Relaxed crystal structures

Dy3Al3O8(CO3) (P63/mcm), no spin, relaxed in r2SCAN:
{"group": "P6_3/mcm", "cell": {"a": 6.259, "c": 11.315}, "sites": [["Dy", "2b", 0, 0, 0], ["Dy", "4d", "1/3", "2/3", 0], ["Al", "6g", 0.392, 0, 0.25], ["C", "2a", 0, 0, 0.25], ["O", "6g", 0.7974, 0, 0.25], ["O", "4c", "1/3", "2/3", 0.25], ["O", "12k", 0.3418, 0, 0.0891]]}

DyScOS2 (P4/nmm), relaxed in r2SCAN:
{"group": "P4/nmm", "origin": 2, "cell": {"a": 3.757, "c": 13.216}, "sites": [["O", "2a", 0.75, 0.25, 0], ["Dy", "2c", 0.25, 0.25, 0.0879], ["Sc", "2c", 0.25, 0.25, 0.6184], ["S", "2c", 0.25, 0.25, 0.41], ["S", "2c", 0.25, 0.25, 0.7952]]}

Dy2O2Te (C2/c), relaxed in r2SCAN:
{"group": "C2/c", "cell": {"a": 13.094, "b": 3.937, "c": 7.798, "beta": 107.2}, "sites": [["Dy", "8f", 0.3363, 0.0019, 0.4178], ["O", "8f", 0.251, 0.5033, 0.3755], ["Te", "4e", 0, 0.0659, 0.25]]}

Dy2O2Te (C2/c), relaxed in HSE06:
{"group": "C2/c", "cell": {"a": 13.114, "b": 3.937, "c": 7.788, "beta": 107.14}, "sites": [["Dy", "8f", 0.3359, 0.002, 0.4176], ["O", "8f", 0.2511, 0.5033, 0.3756], ["Te", "4e", 0, 0.069, 0.25]]}

PrDyO2Te (P4/nmm), relaxed in r2SCAN:
{"group": "P4/nmm", "origin": 2, "cell": {"a": 4.003, "c": 12.768}, "sites": [["O", "2a", 0.75, 0.25, 0], ["O", "2b", 0.75, 0.25, 0.5], ["Dy", "2c", 0.25, 0.25, 0.0815], ["Pr", "2c", 0.25, 0.25, 0.4039], ["Te", "2c", 0.25, 0.25, 0.7609]]}

Dy2OSe2 (Pnma), relaxed in r2SCAN:
{"group": "Pnma", "cell": {"a": 16.062, "b": 3.898, "c": 6.976}, "sites": [["Dy", "4c", 0.0383, 0.25, 0.1965], ["Dy", "4c", 0.1593, 0.25, 0.7596], ["O", "4c", 0.0299, 0.25, 0.8729], ["Se", "4c", 0.3183, 0.25, 0.5519], ["Se", "4c", 0.402, 0.25, 0.0114]]}

DyThSbO2 (P4/nmm), relaxed in r2SCAN:
{"group": "P4/nmm", "origin": 2, "cell": {"a": 3.976, "c": 12.632}, "sites": [["O", "2a", 0.75, 0.25, 0], ["O", "2b", 0.75, 0.25, 0.5], ["Dy", "2c", 0.25, 0.25, 0.0828], ["Th", "2c", 0.25, 0.25, 0.3943], ["Sb", "2c", 0.25, 0.25, 0.7491]]}

DyBiThO2 (P4/nmm), relaxed in r2SCAN:
{"group": "P4/nmm", "origin": 2, "cell": {"a": 4.011, "c": 12.734}, "sites": [["O", "2a", 0.75, 0.25, 0], ["O", "2b", 0.75, 0.25, 0.5], ["Dy", "2c", 0.25, 0.25, 0.0807], ["Th", "2c", 0.25, 0.25, 0.3965], ["Bi", "2c", 0.25, 0.25, 0.7511]]}

LaDyOSe2 (P4/nmm), relaxed in r2SCAN:
{"group": "P4/nmm", "origin": 2, "cell": {"a": 4.082, "c": 14.528}, "sites": [["O", "2a", 0.75, 0.25, 0], ["La", "2c", 0.25, 0.25, 0.0844], ["Dy", "2c", 0.25, 0.25, 0.6217], ["Se", "2c", 0.25, 0.25, 0.4098], ["Se", "2c", 0.25, 0.25, 0.8007]]}

DyYO2Te (P21/c), relaxed in r2SCAN:
{"group": "P2_1/c", "cell": {"a": 13.115, "b": 3.948, "c": 7.808, "beta": 107.18}, "sites": [["Dy", "4e", 0.0859, 0.7521, 0.4176], ["Y", "4e", 0.5861, 0.252, 0.4176], ["O", "4e", 0.0011, 0.2535, 0.3756], ["O", "4e", 0.5011, 0.7533, 0.3756], ["Te", "4e", 0.7506, 0.8199, 0.2502]]}

Dy2O2Te (Pnma), no spin, relaxed in r2SCAN:
{"group": "Pnma", "cell": {"a": 12.958, "b": 4.048, "c": 7.706}, "sites": [["Dy", "4c", 0.0818, 0.25, 0.129], ["Dy", "4c", 0.0831, 0.25, 0.6203], ["O", "4c", 0.4908, 0.25, 0.1274], ["O", "4c", 0.4967, 0.25, 0.623], ["Te", "4c", 0.2739, 0.25, 0.8733]]}
